Relaxed structures from a DFT study of the aqueous oxidation of the Si-Ge bond of SiHF2-GeH3 (a cluster model of SiGe) by HO2⁻; 3 further explicit waters, multistep oxidation

They can include metastable forms and fragments. Learned potentials proposed many of the starting structures.

The reactants' complex (2 F, 1 Ge, 11 H, 5 O and 1 Si atoms, charge -1, singlet), relaxed in B3LYP-D4 in a continuum of water:
20
pbc="F F F"
F -1.797 -0.868 -2.187
Si -1.219 0.039 -0.943
F -2.064 1.413 -1.21
Ge -1.982 -1.036 1.037
O -0.288 1.525 0.918
O 1.172 1.6 0.929
O 2.075 -0.826 0.874
O 1.758 2.765 -1.346
O 0.497 -2.518 -0.574
H 0.179 0.265 -1.323
H -2.981 -0.113 1.767
H -2.712 -2.35 0.688
H -0.823 -1.352 1.993
H -0.558 2.439 0.722
H 2.107 -1.122 1.796
H 1.686 0.119 0.91
H 1.533 2.289 -0.482
H 1.463 2.159 -2.041
H 0.861 -2.512 -1.471
H 1.093 -1.917 -0.057

The products' complex (2 F, 1 Ge, 11 H, 5 O and 1 Si atoms, charge -1, singlet), relaxed in B3LYP-D4 in a continuum of water:
20
pbc="F F F"
F 2.621 -0.666 -0.699
Si 0.895 -0.91 -0.892
F -0.801 -1.259 -1.081
Ge 1.854 2.054 -1.203
O 0.619 0.719 -1.115
O -2.896 -0.623 0.554
O -1.102 -1.145 2.62
O -1.735 1.88 -0.164
O 0.804 -1.516 0.685
H 1.176 -1.79 -2.048
H 2.579 2.158 0.148
H 2.813 1.764 -2.366
H 0.994 3.299 -1.475
H -0.918 1.459 -0.518
H -2.263 1.117 0.15
H -1.23 -2.001 3.057
H -2.25 -0.927 -0.117
H -2.416 -0.801 1.395
H -0.407 -1.309 1.935
H 1.662 -1.502 1.135

An intermediate (2 F, 1 Ge, 11 H, 5 O and 1 Si atoms, charge -1, singlet), relaxed in B3LYP-D4 in a continuum of water:
20
pbc="F F F"
F 1.414 1.113 -1.045
Si 1.281 1.487 0.579
F 1.629 3.146 0.223
Ge -0.865 2.21 1.415
O 0.751 -0.176 1.008
O 1.773 -1.202 0.808
O -1.274 -2.374 -1.926
O -1.567 -1.529 0.638
O 1.361 -1.593 -1.86
H 2.575 1.324 1.285
H -0.676 3.255 2.543
H -1.646 2.943 0.295
H -1.818 1.131 1.979
H 1.638 -1.45 -0.147
H -1.806 -1.825 -2.523
H -1.484 -2.045 -1.014
H -2.295 -0.925 0.849
H -0.746 -0.99 0.786
H 1.338 -0.624 -1.938
H 0.417 -1.875 -1.955
